Relaxed crystal structures

La2C3 (I-43d), relaxed in r2SCAN+rVV10:
{"group": "I-43d", "cell": {"a": 8.801}, "sites": [["La", "16c", 0.0523, 0.0523, 0.0523], ["C", "24d", 0.3, 0, 0.25]]}

La3MgC (Pm-3m), relaxed in r2SCAN+rVV10:
{"group": "Pm-3m", "cell": {"a": 5.283}, "sites": [["La", "3c", 0, 0.5, 0.5], ["Mg", "1a", 0, 0, 0], ["C", "1b", 0.5, 0.5, 0.5]]}

La6MgInC2 (Fm-3m), relaxed in r2SCAN+rVV10:
{"group": "Fm-3m", "cell": {"a": 10.512}, "sites": [["La", "24d", 0, 0.25, 0.25], ["Mg", "4a", 0, 0, 0], ["In", "4b", 0.5, 0.5, 0.5], ["C", "8c", 0.25, 0.25, 0.25]]}

La6MgInC2 (P4/mmm), relaxed in r2SCAN+rVV10:
{"group": "P4/mmm", "cell": {"a": 5.249, "c": 10.552}, "sites": [["In", "1a", 0, 0, 0], ["Mg", "1b", 0, 0, 0.5], ["La", "1c", 0.5, 0.5, 0], ["La", "1d", 0.5, 0.5, 0.5], ["La", "4i", 0, 0.5, 0.2446], ["C", "2h", 0.5, 0.5, 0.248]]}

La6MgInC2 (Pmc21), relaxed in r2SCAN+rVV10:
{"group": "Pmc2_1", "cell": {"a": 10.28, "b": 7.516, "c": 7.499}, "sites": [["Mg", "2a", 0, 0.7526, 0.025], ["In", "2b", 0.5, 0.7458, 1.0269], ["La", "2a", 0, 0.7749, 0.5187], ["La", "2b", 0.5, 0.7218, 0.5116], ["La", "4c", 0.2409, 0.4942, 0.2769], ["La", "4c", 0.2685, -0.0066, 0.7771], ["C", "4c", 0.2524, 0.2498, 0.0573]]}

Ca2La2C (R-3m), relaxed in r2SCAN+rVV10:
{"group": "R-3m", "cell": {"a": 3.785, "c": 39.851}, "sites": [["C", "3a", 0, 0, 0], ["La", "6c", 0, 0, 0.3696], ["Ca", "6c", 0, 0, 0.2071]]}

CaLa3C (R-3m), relaxed in r2SCAN+rVV10:
{"group": "R-3m", "cell": {"a": 3.749, "c": 78.217}, "sites": [["Ca", "6c", 0, 0, 0.3539], ["La", "6c", 0, 0, 0.0668], ["C", "6c", 0, 0, 0.7516], ["La", "6c", 0, 0, 0.4373], ["La", "6c", 0, 0, 0.1488]]}

CaLa3C (P-3m1), relaxed in r2SCAN+rVV10:
{"group": "P-3m1", "cell": {"a": 3.75, "c": 52.215}, "sites": [["Ca", "2d", "1/3", "2/3", 0.0311], ["Ca", "2c", 0, 0, 0.093], ["La", "2d", "1/3", "2/3", 0.8377], ["C", "2d", "1/3", "2/3", 0.1896], ["La", "2c", 0, 0, 0.218], ["La", "2d", "1/3", "2/3", 0.7147], ["La", "2d", "1/3", "2/3", 0.3387], ["La", "2c", 0, 0, 0.4058], ["C", "2d", "1/3", "2/3", 0.5655], ["La", "2d", "1/3", "2/3", 0.4614]]}
